Relaxed surfaces of Sr3BaGe2Ti2O12 (P4/mmm)

Miller indices refer to the conventional cell with roughly a = 3.9 Å, c = 15.5 Å. A slab's termination, or an adsorbate's site, needn't be the most stable one. Unless it was free, the lattice is the bulk crystal's, which may come from another functional.

A (101) slab (6 Ba, 12 Ge, 72 O, 18 Sr and 12 Ti atoms), relaxed in r2SCAN with the first 44 atoms held:
120
Lattice="7.7824 0 0 0 15.9267 0 0 0 27.1198" pbc="T T F"
Ba 1.946 6.062 11.673
Ba 5.837 6.062 11.673
O 0 14.025 11.673
O 3.891 14.025 11.673
Ge 0 15.839 12.13
O 1.946 15.845 12.132
Ge 3.891 15.839 12.13
O 5.837 15.845 12.132
O 0 8.048 12.174
O 3.891 8.048 12.174
O 0 1.713 12.584
O 3.891 1.713 12.584
Sr 1.946 9.924 12.646
Sr 5.837 9.924 12.646
Ti 0 3.615 13.063
O 1.946 3.6 13.059
Ti 3.891 3.615 13.063
O 5.837 3.6 13.059
O 0 11.73 13.101
O 3.891 11.73 13.101
O 0 5.587 13.56
O 3.891 5.587 13.56
Sr 1.946 13.55 13.56
Sr 5.837 13.55 13.56
O 0 15.37 14.018
O 3.891 15.37 14.018
Ti 0 7.558 14.057
O 1.946 7.573 14.06
Ti 3.891 7.558 14.057
O 5.837 7.573 14.06
Sr 1.946 1.249 14.473
Sr 5.837 1.249 14.473
O 0 9.461 14.536
O 3.891 9.461 14.536
O 0 3.125 14.946
O 3.891 3.125 14.946
Ge 0 11.261 14.99
O 1.946 11.255 14.988
Ge 3.891 11.261 14.99
O 5.837 11.255 14.988
Ba 1.946 5.111 15.447
Ba 5.837 5.111 15.447
O 0 13.075 15.447
O 3.891 13.075 15.447
O 3.35 15.591 7.733
O 0.386 15.489 7.762
Ba 1.937 7.213 7.862
O 0.14 9.13 8.409
O 3.74 9.128 8.407
Ge 7.584 0.926 8.533
Ge 4.04 0.951 8.54
O 5.809 0.871 8.593
O 0.193 2.618 8.713
O 3.632 2.645 8.721
O 1.886 4.724 8.939
Sr 5.834 10.806 8.99
Sr 1.94 10.87 9.052
O 5.803 4.406 9.161
Ti 3.958 4.547 9.323
Ti 0.041 4.565 9.318
O 3.919 12.582 9.397
O 7.752 12.573 9.402
Sr 1.934 14.438 9.512
O 3.883 6.406 9.568
O 7.735 6.422 9.579
Sr 5.849 14.335 9.79
Ti 3.914 8.542 10.108
Ti 7.745 8.536 10.108
O 1.94 8.347 10.24
O 5.829 8.522 10.239
O 0.064 0.444 10.307
O 3.815 0.442 10.306
Sr 1.943 2.193 10.757
Sr 5.844 2.217 10.809
O 0.026 10.33 10.813
O 3.856 10.333 10.808
O 0.047 4.076 11.083
O 3.852 4.074 11.089
O 5.834 12.137 11.248
Ge 0.01 12.195 11.209
O 1.945 12.164 11.245
Ge 3.879 12.201 11.205
Ge 3.901 14.905 15.911
O 5.836 14.936 15.875
Ge 7.77 14.899 15.914
O 1.943 14.963 15.872
O 3.938 7.098 16.037
O 7.743 7.1 16.031
O 3.917 0.843 16.306
O 7.747 0.84 16.312
Sr 1.953 8.957 16.311
Sr 5.834 8.98 16.363
O 3.955 10.729 16.813
O 7.706 10.732 16.814
O 1.938 2.651 16.881
O 5.831 2.826 16.88
Ti 0.023 2.632 17.012
Ti 3.853 2.637 17.011
Sr 1.958 12.765 17.33
O 3.844 4.752 17.54
O 7.774 4.767 17.552
Sr 5.825 12.662 17.608
O 0.028 14.518 17.723
O 3.861 14.526 17.718
Ti 0.067 6.626 17.797
Ti 3.932 6.608 17.802
O 1.911 6.767 17.959
Sr 5.832 0.303 18.068
Sr 1.943 0.367 18.129
O 5.777 6.449 18.181
O 7.523 8.528 18.399
O 4.084 8.555 18.406
O 1.917 10.302 18.527
Ge 0.149 10.222 18.58
Ge 3.692 10.248 18.587
O 4.031 2.043 18.71
O 7.631 2.045 18.713
Ba 5.828 3.961 19.258
O 7.241 11.509 19.387
O 4.277 11.611 19.358

A (101) slab (3 Ba, 6 Ge, 36 O, 9 Sr and 6 Ti atoms), relaxed in r2SCAN with the first 25 atoms held:
60
Lattice="3.8912 0 0 0 15.9267 0 0 0 26.6628" pbc="T T F"
O 0 4.075 11.173
Ge 0 12.211 11.216
O 1.946 12.205 11.215
Ba 1.946 6.062 11.673
O 0 14.025 11.673
Ge 0 15.839 12.13
O 1.946 15.845 12.132
O 0 8.048 12.174
O 0 1.713 12.584
Sr 1.946 9.924 12.646
Ti 0 3.615 13.063
O 1.946 3.6 13.059
O 0 11.73 13.101
O 0 5.587 13.56
Sr 1.946 13.55 13.56
O 0 15.37 14.018
Ti 0 7.558 14.057
O 1.946 7.573 14.06
Sr 1.946 1.249 14.473
O 0 9.461 14.536
O 0 3.125 14.946
Ge 0 11.261 14.99
O 1.946 11.255 14.988
Ba 1.946 5.111 15.447
O 0 13.075 15.447
O 0 15.195 7.896
Ba 1.946 7.168 7.959
O 0 9.001 8.367
Ge 0 0.869 8.538
O 1.946 0.992 8.543
O 0 2.72 8.767
Sr 1.946 10.927 9.032
O 1.946 4.696 9.065
Ti 0 4.434 9.386
O 0 12.485 9.39
O 0 6.482 9.541
Sr 1.946 14.47 9.536
O 1.946 8.456 10.221
Ti 0 8.568 10.218
O 0 0.469 10.34
Sr 1.946 2.099 10.797
O 0 10.318 10.813
O 1.946 14.925 15.845
Ge 0 14.969 15.921
O 0 7.113 15.979
O 0 0.831 16.278
Sr 1.946 8.89 16.467
O 1.946 2.706 16.863
O 0 10.862 16.91
Ti 0 2.712 17.121
Sr 1.946 12.792 17.218
O 0 4.75 17.426
O 0 14.458 17.707
Ti 0 6.513 17.76
O 1.946 6.659 17.886
Sr 1.946 0.432 18.125
O 0 8.533 18.326
Ge 0 10.232 18.617
O 0 1.911 18.671
O 1.946 10.699 18.874

A (001) slab (1 Ba, 2 Ge, 12 O, 3 Sr and 2 Ti atoms), relaxed in r2SCAN with the first 10 atoms held:
20
Lattice="3.8912 0 0 0 3.8912 0 0 0 29.211" pbc="T T F"
Ge 0 0 11.718
O 1.946 0 11.712
O 0 1.946 11.712
O 0 0 13.589
Sr 1.946 1.946 13.589
Ge 0 0 15.46
O 1.946 0 15.466
O 0 1.946 15.466
O 0 0 17.316
Sr 1.946 1.946 17.328
O 1.946 0 7.913
O 0 1.946 7.913
Ti 0 0 8.01
Sr 1.946 1.946 9.745
O 0 0 9.859
Ti 0 0 19.32
O 1.946 0 19.297
O 0 1.946 19.297
Ba 1.946 1.946 21.249
O 0 0 21.259

A (100) slab (3 Ba, 6 Ge, 36 O, 9 Sr and 6 Ti atoms), relaxed in r2SCAN with the first 20 atoms held:
60
Lattice="3.8912 0 0 0 15.444 0 0 0 25.528" pbc="T T F"
O 0 0 11.791
Ge 0 1.871 11.791
O 1.946 1.877 11.791
O 0 3.727 11.791
Ti 0 5.689 11.791
O 1.946 5.673 11.791
O 0 7.722 11.791
Ti 0 9.755 11.791
O 1.946 9.771 11.791
O 0 11.717 11.791
Ge 0 13.573 11.791
O 1.946 13.567 11.791
Sr 1.946 0 13.737
O 0 1.877 13.737
Sr 1.946 3.739 13.737
O 0 5.673 13.737
Ba 1.946 7.722 13.737
O 0 9.771 13.737
Sr 1.946 11.705 13.737
O 0 13.567 13.737
O 1.946 5.699 7.781
O 0 7.722 7.84
O 1.946 9.745 7.781
O 0 0 7.933
O 0 3.696 7.873
Ti 0 5.713 7.921
Ti 0 9.731 7.921
O 0 11.748 7.873
O 1.946 1.861 8.036
O 1.946 13.583 8.036
Ge 0 1.863 8.056
Ge 0 13.581 8.056
Sr 1.946 3.754 9.732
Ba 1.946 7.722 9.717
Sr 1.946 11.69 9.732
Sr 1.946 0 9.818
O 0 5.681 9.763
O 0 9.763 9.763
O 0 1.886 9.901
O 0 13.558 9.901
O 0 0 15.643
O 1.946 1.888 15.647
O 1.946 13.556 15.647
Ge 0 1.883 15.666
O 0 3.757 15.666
O 0 11.687 15.666
Ge 0 13.561 15.666
Ti 0 5.709 15.791
O 1.946 5.715 15.754
O 0 7.722 15.815
Ti 0 9.735 15.791
O 1.946 9.729 15.754
Sr 1.946 0 17.391
Sr 1.946 3.722 17.435
Sr 1.946 11.722 17.435
O 0 1.878 17.551
O 0 13.566 17.551
O 0 5.629 17.684
Ba 1.946 7.722 17.685
O 0 9.815 17.684

A (201) slab (6 Ba, 12 Ge, 72 O, 18 Sr and 12 Ti atoms), relaxed in r2SCAN with the first 45 atoms held:
120
Lattice="3.8912 0 0 0 31.1322 0 0 0 27.1483" pbc="T T F"
O 0 13.218 11.526
Ge 0 28.79 11.527
O 1.946 28.784 11.526
Sr 1.946 15.08 11.761
O 0 30.646 11.761
Ge 0 1.37 11.994
O 1.946 1.376 11.995
O 0 16.942 11.995
O 0 3.211 12.227
Sr 1.946 18.79 12.228
O 1.946 5.143 12.47
Ti 0 5.158 12.472
O 0 20.709 12.47
O 0 7.175 12.726
Ba 1.946 22.741 12.726
Ti 0 9.192 12.98
O 1.946 9.208 12.982
O 0 24.774 12.982
O 0 11.139 13.225
Sr 1.946 26.693 13.224
Ge 0 12.981 13.457
O 1.946 12.975 13.456
O 0 28.541 13.456
O 0 14.837 13.691
Sr 1.946 30.403 13.691
O 0 1.132 13.926
Ge 0 16.692 13.925
O 1.946 16.699 13.926
Sr 1.946 2.98 14.158
O 0 18.534 14.157
O 0 4.899 14.4
Ti 0 20.481 14.402
O 1.946 20.465 14.4
Ba 1.946 6.932 14.656
O 0 22.498 14.656
O 0 8.964 14.912
Ti 0 24.515 14.91
O 1.946 24.531 14.912
Sr 1.946 10.884 15.154
O 0 26.462 15.156
O 0 12.731 15.387
Ge 0 28.304 15.388
O 1.946 28.297 15.387
Sr 1.946 14.593 15.621
O 0 30.159 15.621
O 0 0.242 7.868
Sr 1.946 15.685 8.17
O 0 17.388 8.204
Ge 0 1.915 8.298
O 1.946 2.004 8.279
O 0 3.752 8.251
O 1.946 5.722 8.461
O 0 21.119 8.545
Ti 0 5.571 8.612
Sr 1.946 19.346 8.572
O 0 7.736 8.774
Ba 1.946 23.329 8.796
O 1.946 9.711 8.975
Ti 0 9.525 9.092
O 0 25.255 9.072
O 0 11.677 9.261
O 1.946 13.607 9.503
Sr 1.946 27.257 9.505
O 0 15.222 9.63
Sr 1.946 30.855 9.597
Ge 0 13.342 9.746
O 0 28.845 9.682
O 0 1.72 10.144
O 1.946 17.137 10.109
Ge 0 17.226 10.085
Sr 1.946 3.448 10.343
O 0 19.019 10.313
O 0 5.399 10.424
Ti 0 21.075 10.44
O 1.946 20.965 10.482
Ba 1.946 7.394 10.698
O 0 22.946 10.664
O 0 9.464 10.942
Ti 0 25.063 10.945
O 1.946 24.936 10.972
Sr 1.946 11.24 11.195
O 0 26.867 11.357
O 1.946 0.908 15.809
O 0 16.575 15.786
Ge 0 0.936 15.859
O 0 2.761 16.066
Sr 1.946 18.303 16.125
O 1.946 4.683 16.405
O 0 20.192 16.413
Ti 0 4.739 16.503
O 0 6.643 16.723
Ba 1.946 22.201 16.686
O 1.946 8.661 16.905
O 0 24.227 16.894
Ti 0 8.778 17.017
O 0 10.636 17.021
Sr 1.946 26.12 17.14
O 1.946 12.495 17.176
O 0 28.112 17.334
Ge 0 12.599 17.408
O 0 14.478 17.422
Sr 1.946 30.051 17.429
Ge 0 16.243 17.602
O 1.946 16.305 17.625
O 0 0.664 17.712
Sr 1.946 2.56 17.84
O 0 18.04 18.086
Ti 0 19.91 18.23
O 0 4.349 18.325
O 1.946 19.995 18.385
Ba 1.946 6.533 18.606
O 0 22.02 18.587
Ti 0 23.867 18.719
O 0 8.509 18.85
Sr 1.946 10.651 18.93
O 1.946 23.984 18.862
O 0 25.931 18.982
O 0 12.115 19.119
Ge 0 27.671 19.126
O 1.946 28.148 19.335
